Relaxed surfaces of ZnO (P63mc)

Miller indices refer to the conventional cell with roughly a = 3.2 Å, c = 5.2 Å. A slab's termination, or an adsorbate's site, needn't be the most stable one. Unless it was free, the lattice is the bulk crystal's, which may come from another functional.

A (10-10) slab with H added as an adsorbate (1 H, 16 O and 16 Zn atoms, net moment 0.8 μB), relaxed in r2SCAN with the first 16 atoms held:
33
Lattice="3.2354 5.2109 0 -3.2354 5.2109 0 0 0 23.2797" pbc="T T F"
O -1.618 7.189 5.732
O 1.618 7.189 5.732
Zn -1.618 5.378 6.068
Zn 1.618 5.378 6.068
Zn 0 2.591 6.538
Zn 0 7.801 6.538
O 0 4.559 6.683
O 0 9.769 6.683
O 0 1.951 8.496
O 0 7.161 8.496
Zn 0 5.2 8.604
Zn 0 10.41 8.604
Zn -1.618 7.779 9.406
Zn 1.618 7.779 9.406
O -1.618 4.548 9.484
O 1.618 4.548 9.484
Zn -1.617 5.205 11.34
Zn 1.618 5.177 11.346
O -1.618 7.181 11.321
O 1.618 7.156 11.312
Zn -0.013 2.596 12.21
Zn 0.013 7.807 12.21
O -0.012 4.571 12.299
O 0.012 9.783 12.299
O 0.003 1.984 14.14
O -0.003 7.195 14.14
Zn 0.069 5.231 14.15
Zn 3.167 5.231 14.15
Zn 1.618 2.789 14.805
O -1.618 4.563 15.088
O 1.618 4.628 15.102
Zn 1.618 7.716 15.099
H -1.617 4.851 16.011

A (10-10) slab (16 O and 16 Zn atoms), relaxed in r2SCAN with the first 16 atoms held:
32
Lattice="3.2354 5.2109 0 -3.2354 5.2109 0 0 0 23.2797" pbc="T T F"
O -1.618 7.189 5.732
O 1.618 7.189 5.732
Zn -1.618 5.378 6.068
Zn 1.618 5.378 6.068
Zn 0 2.591 6.538
Zn 0 7.801 6.538
O 0 4.559 6.683
O 0 9.769 6.683
O 0 1.951 8.496
O 0 7.161 8.496
Zn 0 5.2 8.604
Zn 0 10.41 8.604
Zn -1.618 7.779 9.406
Zn 1.618 7.779 9.406
O -1.618 4.548 9.484
O 1.618 4.548 9.484
O -1.618 7.153 11.296
O 1.618 7.153 11.297
Zn -1.617 5.173 11.374
Zn 1.618 5.172 11.375
Zn 0 2.592 12.179
Zn 0 7.803 12.179
O 0 4.555 12.285
O 0 9.766 12.285
O 0.001 1.953 14.099
O -0.001 7.164 14.099
Zn -0.001 5.194 14.242
Zn 0.001 10.405 14.242
Zn -1.618 2.77 14.713
Zn 1.618 2.773 14.713
O -1.618 4.582 15.049
O 1.618 4.585 15.049

A (10-10) slab (16 O and 16 Zn atoms), relaxed in HSE06+D4 with the first 16 atoms held:
32
Lattice="3.2354 5.2109 0 -3.2354 5.2109 0 0 0 23.2797" pbc="T T F"
O -1.618 7.189 5.732
O 1.618 7.189 5.732
Zn -1.618 5.378 6.068
Zn 1.618 5.378 6.068
Zn 0 2.591 6.538
Zn 0 7.801 6.538
O 0 4.559 6.683
O 0 9.769 6.683
O 0 1.951 8.496
O 0 7.161 8.496
Zn 0 5.2 8.604
Zn 0 10.41 8.604
Zn -1.618 7.779 9.406
Zn 1.618 7.779 9.406
O -1.618 4.548 9.484
O 1.618 4.548 9.484
O -1.618 7.153 11.29
O 1.618 7.153 11.29
Zn -1.618 5.174 11.368
Zn 1.618 5.174 11.368
Zn 0 2.594 12.164
Zn 0 7.805 12.164
O 0 4.554 12.27
O 0 9.765 12.27
O 0 1.959 14.083
O 0 7.17 14.083
Zn 0 5.2 14.223
Zn 0 10.411 14.223
Zn -1.618 2.769 14.706
Zn 1.618 2.769 14.706
O -1.618 4.583 15.024
O 1.618 4.583 15.024

A (10-10) slab with H added as an adsorbate (1 H, 16 O and 16 Zn atoms), relaxed in HSE06+D4 with the first 16 atoms held:
33
Lattice="3.2354 5.2109 0 -3.2354 5.2109 0 0 0 23.2797" pbc="T T F"
O -1.618 7.189 5.732
O 1.618 7.189 5.732
Zn -1.618 5.378 6.068
Zn 1.618 5.378 6.068
Zn 0 2.591 6.538
Zn 0 7.801 6.538
O 0 4.559 6.683
O 0 9.769 6.683
O 0 1.951 8.496
O 0 7.161 8.496
Zn 0 5.2 8.604
Zn 0 10.41 8.604
Zn -1.618 7.779 9.406
Zn 1.618 7.779 9.406
O -1.618 4.548 9.484
O 1.618 4.548 9.484
Zn -1.617 5.199 11.341
Zn 1.618 5.18 11.346
O -1.618 7.172 11.301
O 1.618 7.156 11.302
Zn -0.004 2.59 12.194
Zn 0.004 7.801 12.194
O -0.011 4.563 12.283
O 0.012 9.774 12.282
O 0.02 1.973 14.122
Zn 0.063 5.217 14.135
Zn 3.173 5.217 14.136
O -0.02 7.183 14.122
Zn 1.618 2.774 14.86
Zn 1.618 7.716 14.98
O -1.618 4.527 15.095
O 1.618 4.632 15.086
H -1.617 4.826 16.013
